Relaxed surfaces of OsPdSbTe3 (P21)

Miller indices refer to the conventional cell with roughly a = 6.7 Å, b = 6.6 Å, c = 6.9 Å, beta = 105.5°. A slab's termination, or an adsorbate's site, needn't be the most stable one. Unless it was free, the lattice is the bulk crystal's, which may come from another functional.

A (001) slab with OH added as an adsorbate (HOOs4Pd4Sb4Te12), relaxed in r2SCAN with the first 12 atoms held:
26
Lattice="6.5419 0 0 0 6.7088 0 0 0 25.8057" pbc="T T F"
Te 5.709 1.503 6.047
Te 4.224 5.045 6.031
Pd 6.532 3.981 6.823
Os 3.358 0.603 6.903
Te 2.453 3.051 7.18
Sb 0.921 6.448 7.49
Sb 4.204 0.468 9.262
Te 5.712 3.887 9.353
Pd 3.287 2.919 9.959
Os 6.526 6.266 10.032
Te 0.865 1.947 10.703
Te 2.413 5.419 10.72
Te 4.152 2.941 12.603
Te 5.705 6.153 12.594
Pd 0.025 1.978 13.329
Os 3.253 5.318 13.272
Te 2.446 1.003 13.931
Sb 0.921 4.442 14.132
Sb 4.162 5.243 15.771
Te 5.757 1.87 16.049
Pd 3.27 0.985 16.486
Os 0.051 4.33 16.645
Te 2.454 3.456 17.251
Te 0.954 6.705 17.377
O 5.589 4.193 18.361
H 5.685 4.964 18.934

A (001) slab with O2H added as an adsorbate (HO2Os4Pd4Sb4Te12), relaxed in r2SCAN with the first 12 atoms held:
27
Lattice="6.5419 0 0 0 6.7088 0 0 0 25.8057" pbc="T T F"
Te 5.709 1.503 6.047
Te 4.224 5.045 6.031
Pd 6.532 3.981 6.823
Os 3.358 0.603 6.903
Te 2.453 3.051 7.18
Sb 0.921 6.448 7.49
Sb 4.204 0.468 9.262
Te 5.712 3.887 9.353
Pd 3.287 2.919 9.959
Os 6.526 6.266 10.032
Te 0.865 1.947 10.703
Te 2.413 5.419 10.72
Te 4.15 2.937 12.6
Te 5.703 6.153 12.598
Pd 0.022 1.979 13.33
Os 3.253 5.312 13.274
Te 2.444 0.999 13.932
Sb 0.919 4.428 14.124
Sb 4.161 5.272 15.783
Te 5.77 1.891 16.044
Pd 3.273 1.014 16.474
Os 0.033 4.371 16.654
Te 2.461 3.487 17.275
Te 0.964 0.025 17.361
O 5.645 4.092 18.349
O 5.252 5.286 19.092
H 4.742 4.866 19.8

A (001) slab with O2H added as an adsorbate (HO2Os4Pd4Sb4Te12), relaxed in r2SCAN with the first 12 atoms held:
27
Lattice="6.5419 0 0 0 6.7088 0 0 0 25.8057" pbc="T T F"
Te 5.709 1.503 6.047
Te 4.224 5.045 6.031
Pd 6.532 3.981 6.823
Os 3.358 0.603 6.903
Te 2.453 3.051 7.18
Sb 0.921 6.448 7.49
Sb 4.204 0.468 9.262
Te 5.712 3.887 9.353
Pd 3.287 2.919 9.959
Os 6.526 6.266 10.032
Te 0.865 1.947 10.703
Te 2.413 5.419 10.72
Te 4.117 2.897 12.638
Te 5.668 6.142 12.606
Pd 6.529 1.923 13.332
Os 3.228 5.287 13.287
Te 2.386 0.969 13.942
Sb 0.895 4.366 14.065
Sb 4.168 5.097 15.782
Pd 3.255 0.843 16.49
Te 5.68 1.82 16.47
Os 0.048 4.252 16.457
Te 2.455 3.348 17.307
Te 0.998 6.485 17.384
O 5.582 2.285 18.57
O 5.838 3.714 18.612
H 4.935 4.061 18.738
